Relaxed structures: P63/mmc Ho(0001) on Fddd TiSi2(010)

13 cells of Ho(0001) on 7 of TiSi2(010), with [2-750] along [501]; the film is strained by +0.3% and −2.5% in the plane and +1.0% along its normal. The learned potential PET-MAD placed the film on the substrate, for up to three pairs of terminations. DFT then relaxed up to 6 Å on each side of the interface, with the rest of the substrate held and the rest of the film rigid, and the same atoms of each slab alone.

The interface (Ho65Si84Ti42), relaxed in r2SCAN+rVV10:
191
Lattice="-11.9431 4.2541 0 -9.5545 -8.5082 0 0 0 38.4" pbc="T T F"
Si -10.759 -6.393 6.807
Si -17.925 -2.139 6.807
Si -13.148 -2.139 6.807
Si -8.37 -2.139 6.807
Si -3.593 -2.139 6.807
Si -10.759 2.115 6.807
Si -5.982 2.115 6.807
Ti -16.715 -4.256 7.341
Ti -11.938 -4.256 7.341
Ti -7.161 -4.256 7.341
Ti -14.327 -0.002 7.341
Ti -9.549 -0.002 7.341
Ti -4.772 -0.002 7.341
Ti -11.938 4.252 7.341
Si -13.137 -6.378 8.083
Si -8.36 -6.378 8.083
Si -15.526 -2.124 8.083
Si -10.749 -2.124 8.083
Si -5.972 -2.124 8.083
Si -13.137 2.13 8.083
Si -8.36 2.13 8.083
Si -19.107 -4.254 8.487
Si -14.33 -4.254 8.487
Si -9.553 -4.254 8.487
Si -4.775 -4.254 8.487
Si -11.941 0.001 8.487
Si -7.164 0 8.487
Si -2.387 0 8.487
Ti -10.751 -6.38 9.415
Ti -17.917 -2.126 9.415
Ti -13.14 -2.126 9.415
Ti -8.362 -2.126 9.415
Ti -3.585 -2.126 9.415
Ti -10.751 2.128 9.415
Ti -5.974 2.128 9.415
Si -16.721 -4.253 10.098
Si -11.944 -4.253 10.098
Si -7.167 -4.253 10.098
Si -14.332 0.001 10.098
Si -9.555 0.001 10.098
Si -4.778 0.001 10.098
Si -0.001 0.001 10.098
Si -13.141 -6.382 10.655
Si -8.364 -6.382 10.655
Si -15.53 -2.128 10.655
Si -10.752 -2.128 10.655
Si -5.975 -2.128 10.655
Si -13.141 2.126 10.655
Si -8.364 2.126 10.655
Ti -19.109 -4.253 11.388
Ti -14.331 -4.253 11.388
Ti -9.554 -4.253 11.388
Ti -4.777 -4.253 11.388
Ti -11.943 0.001 11.388
Ti -7.166 0.001 11.388
Ti -2.388 0.001 11.388
Si -10.749 -6.381 12.112
Si -17.915 -2.127 12.112
Si -13.137 -2.127 12.112
Si -8.36 -2.127 12.112
Si -3.583 -2.127 12.112
Si -10.749 2.127 12.112
Si -5.972 2.127 12.112
Si -16.72 -4.254 12.734
Si -11.943 -4.254 12.734
Si -7.166 -4.254 12.734
Si -14.332 0 12.734
Si -9.555 0 12.734
Si -4.777 0 12.734
Si 0 0 12.734
Ti -10.744 -2.129 13.447
Ti -13.146 2.135 13.446
Ti -13.154 -6.361 13.495
Ti -8.342 -6.392 13.476
Ti -15.531 -2.118 13.49
Ti -5.962 -2.138 13.509
Ti -8.362 2.12 13.505
Si -9.532 -4.264 14.095
Si -11.944 0.019 14.092
Si -2.416 -0.012 14.101
Si -19.084 -4.25 14.221
Si -14.363 -4.244 14.188
Si -7.152 -0.002 14.181
Si -16.715 -0.005 14.268
Si -10.759 -6.394 14.716
Si -13.144 -2.105 14.741
Si -15.542 -6.363 14.793
Si -8.329 -2.151 14.769
Si -17.879 -2.137 14.814
Si -3.615 -2.123 14.807
Si -10.737 2.155 14.783
Ti -11.945 -4.24 15.423
Ti -9.551 -0.014 15.43
Ti -9.562 -8.501 15.584
Ti -7.136 -4.269 15.641
Ti -14.326 0.01 15.634
Ti -4.81 0.016 15.609
Ti -16.736 -4.269 15.675
Si -13.175 2.172 16.103
Si -8.241 -6.517 16.211
Si -10.742 -2.131 16.225
Si -15.474 -2.137 16.343
Si -13.175 -6.26 16.381
Si -5.981 -2.13 16.448
Si -8.409 2.073 16.402
Si -9.697 -4.165 16.601
Si -11.781 -0.085 16.594
Si -2.514 0.166 16.576
Si -16.663 0.021 16.894
Si -7.182 -0.049 16.871
Si -19.106 -4.341 16.994
Si -14.34 -4.206 16.988
Ti -10.622 -6.353 17.358
Ti -13.05 -2.102 17.423
Ti -8.463 -2.178 17.478
Ti -10.939 2.109 17.519
Ti -5.982 2.115 17.506
Ti -17.853 -2.186 17.568
Ti -3.48 -2.009 17.598
Si -12.02 -4.364 18.004
Si -9.344 0.203 18.002
Si -8.14 -5.047 18.099
Si -1.011 -0.53 18.141
Si -13.247 0.768 18.156
Si -5.074 -0.11 18.403
Si -16.421 -4.196 18.467
Ho -6.187 -3.577 19.309
Ho -8.586 -7.552 19.419
Ho -15.207 -0.674 19.363
Ho -12.274 -7.127 19.564
Ho -11.374 -0.792 19.742
Ho -8.997 2.575 19.788
Ho -9.978 -4.04 19.972
Ho -13.805 -3.62 20.055
Ho -7.625 -0.726 20.064
Ho -5.834 2.04 20.485
Ho -12.694 2.278 20.466
Ho -17.485 -2.695 20.617
Ho -4.086 -1.513 20.638
Ho -10.37 -7.942 22.764
Ho -8.201 -5.131 22.839
Ho -13.278 -1.358 22.77
Ho -11.843 -4.741 22.863
Ho -9.811 -1.882 22.896
Ho -16.632 -0.781 22.907
Ho -15.381 -4.276 23.038
Ho -18.979 -4.231 22.97
Ho -6.337 -2.096 22.965
Ho -4.188 0.849 23.024
Ho -7.732 1.173 22.981
Ho -11.074 1.34 23.061
Ho -14.592 1.803 23.241
Ho -8.463 -7.073 25.729
Ho -11.954 -6.746 25.729
Ho -6.442 -4.128 25.729
Ho -9.933 -3.801 25.729
Ho -13.424 -3.473 25.729
Ho -16.915 -3.146 25.729
Ho -4.421 -1.183 25.729
Ho -7.912 -0.856 25.729
Ho -11.403 -0.528 25.729
Ho -14.894 -0.201 25.729
Ho -5.891 2.09 25.729
Ho -9.382 2.417 25.729
Ho -12.873 2.744 25.729
Ho -10.312 -7.975 28.633
Ho -8.29 -5.03 28.633
Ho -11.782 -4.703 28.633
Ho -15.273 -4.376 28.633
Ho -18.764 -4.049 28.633
Ho -2.778 -2.412 28.633
Ho -6.269 -2.085 28.633
Ho -9.76 -1.758 28.633
Ho -13.252 -1.431 28.633
Ho -16.742 -1.103 28.633
Ho -4.248 0.86 28.633
Ho -7.739 1.187 28.633
Ho -11.23 1.514 28.633
Ho -8.464 -7.081 31.413
Ho -11.955 -6.754 31.413
Ho -6.442 -4.136 31.413
Ho -9.934 -3.809 31.413
Ho -13.425 -3.482 31.413
Ho -16.916 -3.155 31.413
Ho -4.421 -1.191 31.413
Ho -7.912 -0.864 31.413
Ho -11.404 -0.537 31.413
Ho -14.895 -0.209 31.413
Ho -5.891 2.081 31.413
Ho -9.382 2.409 31.413
Ho -12.873 2.736 31.413

The strained slab of P63/mmc Ho(0001) alone (Ho65), relaxed in r2SCAN+rVV10:
65
Lattice="-11.9431 4.2541 0 -9.5545 -8.5082 0 0 0 25.6" pbc="T T F"
Ho -8.454 -7.08 7.269
Ho -11.945 -6.753 7.273
Ho -6.432 -4.135 7.276
Ho -9.924 -3.808 7.27
Ho -13.414 -3.481 7.274
Ho -16.905 -3.153 7.273
Ho -4.412 -1.19 7.273
Ho -7.902 -0.863 7.27
Ho -11.394 -0.535 7.272
Ho -14.885 -0.209 7.267
Ho -5.881 2.083 7.27
Ho -9.372 2.409 7.273
Ho -12.863 2.736 7.272
Ho -10.301 -7.985 10.001
Ho -8.28 -5.04 10.002
Ho -11.771 -4.713 10.002
Ho -15.262 -4.385 10.002
Ho -18.753 -4.058 10.001
Ho -2.768 -2.422 10.001
Ho -6.259 -2.094 10.003
Ho -9.75 -1.768 10.001
Ho -13.241 -1.44 10.001
Ho -16.731 -1.113 10.002
Ho -4.237 0.851 10.002
Ho -7.729 1.178 10.002
Ho -11.22 1.505 10.003
Ho -8.452 -7.092 12.809
Ho -11.943 -6.765 12.809
Ho -6.431 -4.147 12.809
Ho -9.922 -3.82 12.809
Ho -13.413 -3.493 12.809
Ho -16.904 -3.165 12.809
Ho -4.41 -1.202 12.809
Ho -7.901 -0.875 12.809
Ho -11.392 -0.548 12.809
Ho -14.883 -0.22 12.809
Ho -5.879 2.07 12.809
Ho -9.371 2.398 12.809
Ho -12.861 2.725 12.809
Ho -10.3 -7.995 15.712
Ho -8.279 -5.05 15.712
Ho -11.77 -4.722 15.712
Ho -15.261 -4.395 15.712
Ho -18.752 -4.068 15.712
Ho -2.767 -2.432 15.712
Ho -6.258 -2.104 15.712
Ho -9.749 -1.777 15.712
Ho -13.24 -1.45 15.712
Ho -16.731 -1.123 15.712
Ho -4.237 0.841 15.712
Ho -7.728 1.168 15.712
Ho -11.219 1.495 15.712
Ho -8.452 -7.101 18.493
Ho -11.943 -6.774 18.493
Ho -6.431 -4.156 18.493
Ho -9.922 -3.828 18.493
Ho -13.413 -3.501 18.493
Ho -16.904 -3.174 18.493
Ho -4.41 -1.21 18.493
Ho -7.901 -0.883 18.493
Ho -11.392 -0.556 18.493
Ho -14.883 -0.229 18.493
Ho -5.88 2.062 18.493
Ho -9.371 2.389 18.493
Ho -12.862 2.716 18.493
